Relaxed structures from a DFT study of an O vacancy near the interface of Si4O5N2 on Si(001)

They can include metastable forms and reference structures, such as a clean host or a free molecule. Learned potentials proposed many of the starting structures, and made any amorphous part.

A periodic cell (H12N44O107Si308), relaxed in HSE06:
471
Lattice="11.5491 11.5491 0 -11.5491 11.5491 0 -0.5436 -0.5228 28.8671" pbc="T T T"
O -0.628 18.893 0.124
O -0.635 7.269 0.158
O -8.252 11.318 0.345
O 3.308 11.322 0.344
O -11.152 11.358 0.325
O 0.395 11.356 0.332
Si -2.242 3.827 0.543
Si -1.245 11.422 0.536
Si 10.304 11.413 0.508
O 5.164 6.039 0.617
Si -6.611 11.258 0.628
Si 4.95 11.253 0.629
Si -2.241 15.392 0.568
O 5.127 17.587 0.6
Si 2.19 3.586 0.689
Si 4.583 7.546 0.673
Si -6.984 7.553 0.659
Si 2.188 15.119 0.66
Si 5.17 14.837 0.825
Si -6.374 14.857 0.849
Si -2.072 7.451 1
Si 2.283 7.589 1.041
Si -2.061 19.015 0.983
Si 2.271 19.141 1.039
Si -9.705 11.357 1.142
Si 1.851 11.356 1.139
O -5.976 8.086 1.821
Si -1.98 13.346 1.831
Si 9.57 13.338 1.812
O 5.562 8.083 1.858
Si -1.984 9.575 1.98
Si 9.562 9.582 1.974
Si 5.462 16.792 2.034
Si 1.801 17.077 2.042
Si 1.803 5.538 2.062
Si -6.067 13.016 2.137
Si 5.485 13.013 2.137
Si -6.071 16.801 2.061
Si -2.155 5.509 2.208
Si -9.703 13.384 2.249
Si 1.845 13.383 2.242
Si -2.146 17.08 2.213
Si -6.007 9.669 2.287
Si 5.541 9.672 2.3
Si 1.824 9.427 2.396
Si 1.816 20.977 2.397
Si -3.965 13.271 3.267
Si 7.588 13.271 3.26
Si -0.191 1.859 3.418
Si -4.149 5.595 3.402
Si -0.148 5.561 3.44
Si -3.928 9.648 3.395
Si 7.625 9.653 3.397
Si -0.187 13.409 3.425
Si -0.139 17.109 3.438
Si -4.134 17.156 3.416
Si 3.66 5.569 3.53
Si -0.202 9.453 3.53
Si 3.655 17.11 3.517
Si -0.208 21.004 3.53
Si -7.845 13.273 3.644
Si 3.703 13.273 3.639
Si -7.852 9.563 3.742
Si 3.696 9.569 3.752
Si -4.045 7.6 4.699
Si 7.51 7.609 4.708
Si -4.043 15.199 4.736
Si 7.502 15.198 4.732
Si -0.191 7.497 4.825
Si -0.181 11.447 4.793
Si 11.368 11.449 4.791
Si -3.964 11.482 4.821
Si 7.59 11.486 4.82
Si -0.188 19.044 4.823
Si -0.169 3.702 4.866
Si 3.706 7.519 4.891
Si -7.842 15.236 4.927
Si 3.706 15.234 4.923
Si -0.166 15.252 4.869
Si 3.703 19.061 4.881
Si -7.901 11.443 5.058
Si 3.647 11.45 5.061
Si -2.143 7.529 6.139
Si -2.136 19.078 6.143
Si -2.133 3.7 6.165
Si 1.75 3.682 6.24
Si 1.74 7.532 6.196
Si -5.902 7.55 6.184
Si 5.653 7.554 6.189
Si -5.886 11.422 6.225
Si -2.071 11.438 6.195
Si 5.667 11.424 6.222
Si 9.482 11.444 6.196
Si -5.895 15.221 6.22
Si -2.131 15.243 6.168
Si 1.752 15.228 6.242
Si 5.652 15.218 6.217
Si 1.741 19.078 6.194
Si -9.876 11.431 6.258
Si 1.671 11.431 6.26
Si -2.128 5.628 7.543
Si -2.106 9.474 7.513
Si 1.712 9.472 7.542
Si 9.454 9.477 7.511
Si -2.126 17.172 7.544
Si 1.715 21.02 7.538
Si 1.73 1.778 7.614
Si -5.897 5.623 7.553
Si 1.75 5.626 7.583
Si -5.926 9.476 7.553
Si 5.629 9.48 7.554
Si -5.919 13.313 7.595
Si -2.095 13.334 7.575
Si 1.728 13.324 7.617
Si 5.636 13.312 7.594
Si 9.461 13.342 7.574
Si -5.891 17.174 7.556
Si 1.749 17.171 7.584
Si -0.192 5.633 8.926
Si 3.707 5.632 8.914
Si -7.895 9.489 8.87
Si -4.01 9.483 8.914
Si -0.193 9.481 8.905
Si 3.658 9.49 8.868
Si 7.551 9.486 8.909
Si -7.865 13.3 8.922
Si -4.013 13.298 8.946
Si 3.689 13.291 8.916
Si 7.546 13.305 8.945
Si -0.194 17.171 8.928
Si 3.704 17.175 8.917
Si -0.184 21.032 8.905
Si -0.177 1.781 8.96
Si -4.014 5.631 8.95
Si -0.184 13.317 8.958
Si -4.008 17.171 8.954
Si -4.019 3.682 10.271
Si -0.164 3.7 10.293
Si -7.886 7.59 10.255
Si -4.021 7.579 10.288
Si -0.174 7.585 10.276
Si 3.666 7.593 10.253
Si 7.544 7.578 10.278
Si -11.712 11.388 10.31
Si -7.887 11.375 10.283
Si -4.03 11.38 10.325
Si -0.179 11.379 10.315
Si 3.671 11.371 10.281
Si 7.54 11.384 10.318
Si -7.855 15.228 10.257
Si -4.025 15.219 10.278
Si -0.178 15.231 10.293
Si 3.693 15.213 10.252
Si -0.169 19.129 10.268
Si -2.102 3.649 11.61
Si 1.785 3.677 11.631
Si -2.089 7.605 11.632
Si -5.972 7.655 11.619
Si 5.594 7.655 11.599
Si -5.947 15.222 11.63
Si -2.114 15.166 11.621
Si 1.775 15.19 11.616
Si 5.607 15.222 11.619
Si -2.076 19.146 11.628
Si 1.748 19.101 11.649
Si 1.751 7.558 11.652
Si -9.778 11.382 11.689
Si -5.99 11.377 11.668
Si -2.102 11.384 11.688
Si 1.768 11.362 11.675
Si 5.583 11.377 11.655
Si 9.473 11.391 11.681
Si -2.054 5.614 12.842
Si -6.008 5.678 12.839
Si 5.552 5.69 12.833
Si -2.056 17.141 12.826
Si 1.764 17.116 12.938
Si -2.093 1.766 13.043
Si 1.764 1.778 13.044
Si 1.771 5.599 12.976
Si -5.996 13.294 13.023
Si 1.742 13.287 13.037
Si 5.582 13.296 13.005
Si -9.748 9.456 13.076
Si -5.953 9.517 13.129
Si -2.114 9.489 13.083
Si 1.806 9.454 13.079
Si 5.637 9.512 13.103
Si 9.47 9.488 13.071
Si -2.13 13.286 13.077
Si -4.028 5.753 14.027
Si -4.019 17.298 14.022
Si -0.198 16.947 14.221
Si -0.203 5.455 14.262
Si 3.726 5.69 14.308
Si 3.692 17.199 14.292
Si -0.162 1.753 14.411
Si -0.158 9.415 14.393
Si -4.107 13.237 14.412
Si -0.185 13.218 14.427
Si 3.674 13.343 14.396
Si 7.5 13.259 14.373
Si -7.881 13.378 14.449
Si -0.139 20.967 14.409
Si -7.864 9.457 14.547
Si 3.732 9.451 14.509
Si -4.014 9.608 14.527
Si 7.583 9.604 14.504
Si -4.208 3.842 15.279
Si -4.249 15.394 15.277
Si -0.118 7.38 15.547
Si -0.082 18.87 15.493
Si -4.024 7.517 15.574
Si -3.954 19.065 15.563
Si 3.6 15.318 15.712
Si -0.256 3.632 15.845
Si 3.63 3.838 15.753
Si -0.205 11.289 15.819
Si -11.711 11.371 15.764
Si 3.731 11.446 15.778
Si -7.886 11.465 15.835
Si -0.274 15.113 15.811
Si -7.817 7.44 15.863
Si 3.803 7.486 15.877
Si 7.638 11.511 16.044
Si -4.015 11.485 16.114
Si -2.505 15.332 16.721
Si -1.999 18.527 16.741
Si -2.486 3.86 16.763
Si -2.074 7.081 16.778
Si -5.912 16.032 16.828
Si 5.605 15.957 16.761
Si -5.776 6.756 16.923
Si 1.734 6.907 16.903
Si 1.705 18.294 16.892
H 1.689 1.759 17.012
Si 1.722 4.435 17.047
Si 5.88 6.845 16.981
Si 1.754 11.687 17.01
H 1.725 13.186 17.03
Si 1.7 15.822 17.049
Si -9.852 11.805 17.08
Si 5.578 11.489 17.261
N -2.259 5.429 17.426
Si -6.12 11.461 17.389
Si 9.727 11.523 17.423
N -2.256 16.89 17.397
Si -1.92 11.49 17.479
O -3.297 14.234 17.739
O -3.266 2.77 17.792
O 5.33 10.057 18.086
O 1.467 7.815 18.25
O -6.572 10.095 18.273
O 9.746 10.138 18.263
O 5.988 15.454 18.308
O 1.386 19.116 18.268
N -1.851 7.651 18.416
N 5.672 12.832 18.426
O -5.512 15.476 18.352
N -1.628 19.042 18.369
O -1.373 1.115 18.545
O -5.301 6.924 18.49
O 6.513 7.155 18.482
O -2.165 10.239 18.483
O -1.316 12.637 18.522
N -5.982 12.88 18.461
O 2.032 3.906 18.575
Si -4.686 14.101 18.595
Si 6.877 14.13 18.605
O 1.971 15.2 18.558
Si -1.806 17.436 18.931
Si -1.881 6.029 18.96
Si 1.878 11.419 19.344
Si -1.673 20.453 19.299
Si -2.251 8.941 19.439
O -0.438 5.516 19.489
Si 4.525 9.879 19.508
Si -9.834 11.789 19.476
O -0.451 16.75 19.487
O 3.484 8.633 19.645
N 3.603 11.355 19.607
Si 1.863 8.367 19.708
Si -7.472 10.001 19.668
N -8.126 11.599 19.732
Si 4.564 12.784 19.786
Si -7.078 12.963 19.838
Si -4.144 18.775 19.849
Si 1.375 19.627 19.779
N 0.926 1.789 19.937
Si -4.466 7.033 19.877
O -8.773 8.989 19.873
N 1.055 12.931 19.92
Si -0.764 1.394 20.046
Si 1.899 3.234 20.047
N -3.857 8.656 20.011
N 1.195 9.95 20.05
Si -0.678 12.809 20.022
Si 1.928 14.458 20.008
N -3.096 5.93 20.134
N 8.293 8.742 20.071
O -4.165 13.813 20.089
O 7.331 13.901 20.132
N -3.013 17.46 20.118
N -0.073 20.579 20.166
N 3.496 13.977 20.544
O 5.695 9.652 20.602
N -8.104 14.21 20.597
O 1.339 7.169 20.728
O -1.221 9.007 20.747
O 1.38 18.276 20.718
Si 0.406 5.8 20.848
O -6.359 9.618 20.791
O -4.208 11.203 20.768
O 7.688 11.317 20.849
O -1.55 2.49 20.933
H -5.466 6.781 20.919
H 6.374 7.17 20.887
Si -11.165 10.537 20.931
O -0.956 11.487 20.891
O 10.636 11.53 20.866
O -1.394 13.977 20.9
Si 0.391 16.974 20.863
O 1.328 4.446 21.029
Si -4.738 9.701 21.036
Si 7.276 9.765 21.013
O 1.261 15.586 21.032
Si -0.11 10.145 21.167
Si -4.576 12.715 21.229
N 5.366 12.609 21.344
Si 7.036 12.751 21.259
N -6.25 12.807 21.381
Si -2.569 5.687 21.747
Si -2.567 17.117 21.734
N -0.843 5.933 22.046
N -0.837 17.288 22.048
H 2.899 11.996 22.082
Si 3.878 13.085 22.058
Si -7.719 13.313 22.114
H -8.761 12.287 22.15
Si -2.32 14.149 22.245
O -2.98 15.621 22.179
Si -2.38 2.713 22.323
O -2.96 4.211 22.269
O -3.561 13.11 22.42
O -3.484 6.747 22.55
O -10.626 10.518 22.481
O 7.889 13.281 22.522
O 7.405 9.237 22.555
O -4.408 9.269 22.577
O -3.47 18.167 22.576
O 0.533 10.339 22.658
O 5.636 7.473 23.348
Si -4.386 7.83 23.319
Si 7.236 7.8 23.286
O -5.946 7.366 23.386
O -1.432 2.476 23.596
O 3.949 13.556 23.617
O -1.429 13.968 23.571
H 1.298 4.852 23.68
Si -0.624 6.194 23.736
O -7.587 13.703 23.695
Si -0.607 17.671 23.714
H 1.215 16.217 23.761
O -0.76 19.27 24.015
O -0.783 7.773 24.098
Si -10.443 10.931 24.063
Si 0.997 10.879 24.147
N 0.823 5.479 24.312
O -8.324 8.083 24.314
O 3.228 8.091 24.343
N 0.847 16.985 24.304
H -4.507 4.417 24.35
O -8.98 11.546 24.412
O 2.497 11.486 24.366
H -4.473 15.914 24.361
O 0.051 0.536 24.466
O -1.939 5.568 24.462
O -1.916 17.069 24.471
O 0.031 12.087 24.595
Si -6.861 7.502 24.707
Si 4.716 7.529 24.681
Si -1.025 1.648 24.918
N -3.757 7.785 24.916
Si 3.577 12.582 24.906
Si -7.93 12.664 24.943
Si -1.069 13.207 24.945
N -3.729 19.297 24.9
N 0.883 21.043 24.985
N 0.879 9.484 25.129
N -4.464 4.986 25.183
N -4.44 16.498 25.182
Si -3.197 6.127 25.318
Si -3.176 17.643 25.312
Si -0.636 20.309 25.265
O -6.971 6.04 25.426
O 4.623 6.043 25.361
Si -0.644 8.766 25.374
O 9.786 9.903 25.408
O 4.902 11.809 25.426
O -6.595 11.892 25.427
Si -9.371 8.507 25.491
Si 2.197 8.498 25.549
O -1.765 9.916 25.489
O -2.328 12.47 25.646
O 9.271 12.452 25.622
N -6.202 8.64 25.822
N 5.377 8.631 25.823
O -0.443 2.722 25.968
Si 1.331 5.553 25.961
Si 7.06 8.841 26.019
Si -4.523 8.856 26.046
N 7.279 10.565 26.019
O -0.521 14.326 25.965
Si 1.339 17.099 25.954
N -4.286 10.574 26.056
O 3.04 13.518 26.111
Si -5.826 5.161 26.198
O 1.807 7.074 26.22
Si 8.918 11.002 26.244
O -8.499 13.532 26.179
Si -5.81 16.71 26.176
O 1.79 18.635 26.172
Si -2.654 11.021 26.287
O 2.468 4.489 26.4
O 2.465 16.025 26.396
O -8.634 9.386 26.62
O -0.641 19.469 26.647
O -0.647 7.911 26.739
O 2.96 9.368 26.663
Si -5.623 11.497 26.677
Si 5.929 11.469 26.652
N 5.09 15.232 26.808
N -6.454 15.252 26.824
N -2.695 6.198 26.937
N -2.676 17.736 26.93
N -0.025 5.241 26.984
Si 3.395 14.844 27.01
Si -8.148 14.876 27.044
N -0.007 16.811 26.997
Si -7.143 9.125 27.163
Si 4.456 9.103 27.181
Si -0.398 3.592 27.326
O 6.473 12.854 27.297
Si -0.408 15.17 27.335
Si -1.099 6.507 27.42
O -5.073 12.864 27.354
O -5.245 17.603 27.419
Si -1.083 18.09 27.391
O -5.259 6.04 27.45
O 7.459 8.399 27.535
O -4.13 8.397 27.559
O 9.239 10.978 27.837
N 5.099 10.542 27.886
N -6.489 10.558 27.872
O -2.336 11.014 27.878
Si 6.059 14.299 27.937
Si -3.913 18.368 27.937
Si -3.929 6.82 27.955
Si -5.486 14.324 27.961
O -1.72 3.536 28.218
O -7.226 7.923 28.226
O 4.38 7.903 28.243
O 0.692 14.407 28.226
O 0.691 2.869 28.261
O -1.7 15.125 28.269
O -4.153 3.435 28.527
O -4.143 15.007 28.538
H 1.22 18.843 28.543
H 1.214 7.285 28.552
N 3.172 14.538 28.723
N -8.374 14.579 28.755
